Relaxed crystal structures

PtTe2Cl6 (P-1), relaxed in r2SCAN+D4:
{"group": "P-1", "cell": {"a": 5.094, "b": 6.235, "c": 8.551, "alpha": 102.62, "beta": 93.81, "gamma": 100.06}, "sites": [["Pt", "1a", 0, 0, 0], ["Te", "2i", 0.3577, 0.2871, 0.2023], ["Cl", "2i", 0.0978, 0.5723, 0.2385], ["Cl", "2i", 0.2899, 0.2013, 0.4496], ["Cl", "2i", 0.3081, 0.0573, 0.8194]]}

AuTeCl7 (P-1), relaxed in r2SCAN+D4:
{"group": "P-1", "cell": {"a": 6.392, "b": 11.689, "c": 7.06, "alpha": 80.77, "beta": 82.25, "gamma": 92.35}, "sites": [["Au", "2i", 1.0476, 0.0628, 0.2197], ["Te", "2i", 0.1337, 0.2925, 0.7898], ["Cl", "2i", 0.8953, 0.2395, 0.1762], ["Cl", "2i", 0.1971, 0.8873, 0.2615], ["Cl", "2i", 0.3713, 0.1573, 0.0874], ["Cl", "2i", 0.7264, 0.9672, 0.3402], ["Cl", "2i", 0.2888, 0.4525, -0.1076], ["Cl", "2i", 0.3425, 0.3331, 0.4836], ["Cl", "2i", 0.8502, 0.3973, 0.696]]}

Pt2TeCl6 (P-1), relaxed in r2SCAN+D4:
{"group": "P-1", "cell": {"a": 5.192, "b": 7.209, "c": 13.477, "alpha": 84.44, "beta": 87.6, "gamma": 74.24}, "sites": [["Pt", "2i", 0.2699, 0.891, 0.0732], ["Pt", "2i", 0.8264, 0.6936, 0.2211], ["Te", "2i", 0.0262, 0.7551, 0.3708], ["Cl", "2i", 0.888, 0.1471, 0.0787], ["Cl", "2i", 0.4237, 0.9335, 0.2251], ["Cl", "2i", 0.6527, 0.6362, 0.0671], ["Cl", "2i", 0.2056, 0.4397, 0.2248], ["Cl", "2i", 0.703, 0.6972, 0.4929], ["Cl", "2i", 0.855, 0.0918, 0.3699]]}

Pt2TeI6 (P-1), relaxed in r2SCAN+D4:
{"group": "P-1", "cell": {"a": 4.259, "b": 8.691, "c": 19.127, "alpha": 99.56, "beta": 84.2, "gamma": 78.65}, "sites": [["Pt", "2i", 0.4269, 0.9167, 0.0857], ["Pt", "2i", 0.5914, 0.703, 0.2351], ["Te", "2i", -0.0208, 0.7162, 0.3298], ["I", "2i", 0.5674, 0.1752, 0.0514], ["I", "2i", 0.4483, 1.0028, 0.2218], ["I", "2i", 0.3028, 0.6523, 0.1166], ["I", "2i", 0.8204, 0.3969, 0.2354], ["I", "2i", 0.6261, 0.6191, 0.4459], ["I", "2i", 0.8382, 0.0294, 0.4007]]}

Te18Cl2 (C2), relaxed in r2SCAN+D4:
{"group": "C2", "cell": {"a": 14.11, "b": 4.474, "c": 24.797, "beta": 110.35}, "sites": [["Te", "4c", 0.0898, 0.1432, 0.9868], ["Te", "4c", 0.2167, 0.7485, 0.0708], ["Te", "4c", 0.3433, 0.1418, 0.155], ["Te", "4c", 0.5241, 0.1432, 0.1296], ["Te", "4c", 0.6504, 0.7458, 0.2143], ["Te", "4c", 0.7759, 0.1346, 0.2969], ["Te", "4c", 0.9526, 0.1393, 0.2704], ["Te", "4c", 0.0685, 0.7399, 0.3583], ["Te", "4c", 0.183, 0.1201, 0.4446], ["Cl", "4c", 0.3438, 0.0873, 0.4331]]}

Te18Cl2 (C2), relaxed in r2SCAN+D4:
{"group": "C2", "cell": {"a": 7.795, "b": 4.467, "c": 39.601, "beta": 93.03}, "sites": [["Te", "4c", 0.1372, 0.1476, 0.0251], ["Te", "4c", 0.0187, 0.7532, 0.0752], ["Te", "4c", 0.9, 0.1474, 0.1253], ["Te", "4c", 0.174, 0.1472, 0.1756], ["Te", "4c", 0.0552, 0.7528, 0.2258], ["Te", "4c", 0.9348, 0.1463, 0.2757], ["Te", "4c", 0.2063, 0.1448, 0.3261], ["Te", "4c", 0.0824, 0.7485, 0.3768], ["Te", "4c", 0.9472, 0.132, 0.4246], ["Cl", "4c", 0.1694, 0.0602, 0.4687]]}

Te11Cl2 (C2), relaxed in r2SCAN+D3:
{"group": "C2", "cell": {"a": 7.504, "b": 4.552, "c": 25.83, "beta": 85.5}, "sites": [["Te", "2a", 0, 0.2617, 0], ["Te", "4c", 0.1081, 0.8689, 0.0775], ["Te", "4c", 0.8124, 0.8662, 0.154], ["Te", "4c", 0.9201, 0.2529, 0.2317], ["Te", "4c", 0.0273, 0.8507, 0.31], ["Te", "4c", 0.7295, 0.8253, 0.3831], ["Cl", "4c", 0.8473, 0.1211, 0.4507]]}

Te11Cl2 (C2), relaxed in r2SCAN+D4:
{"group": "C2", "cell": {"a": 7.541, "b": 4.593, "c": 25.824, "beta": 85.56}, "sites": [["Te", "2a", 0, 0.2617, 0], ["Te", "4c", 0.1073, 0.8727, 0.0774], ["Te", "4c", 0.8138, 0.8704, 0.1538], ["Te", "4c", 0.9203, 0.2541, 0.2314], ["Te", "4c", 0.0259, 0.8551, 0.3096], ["Te", "4c", 0.7304, 0.8302, 0.3826], ["Cl", "4c", 0.8464, 0.1247, 0.4501]]}
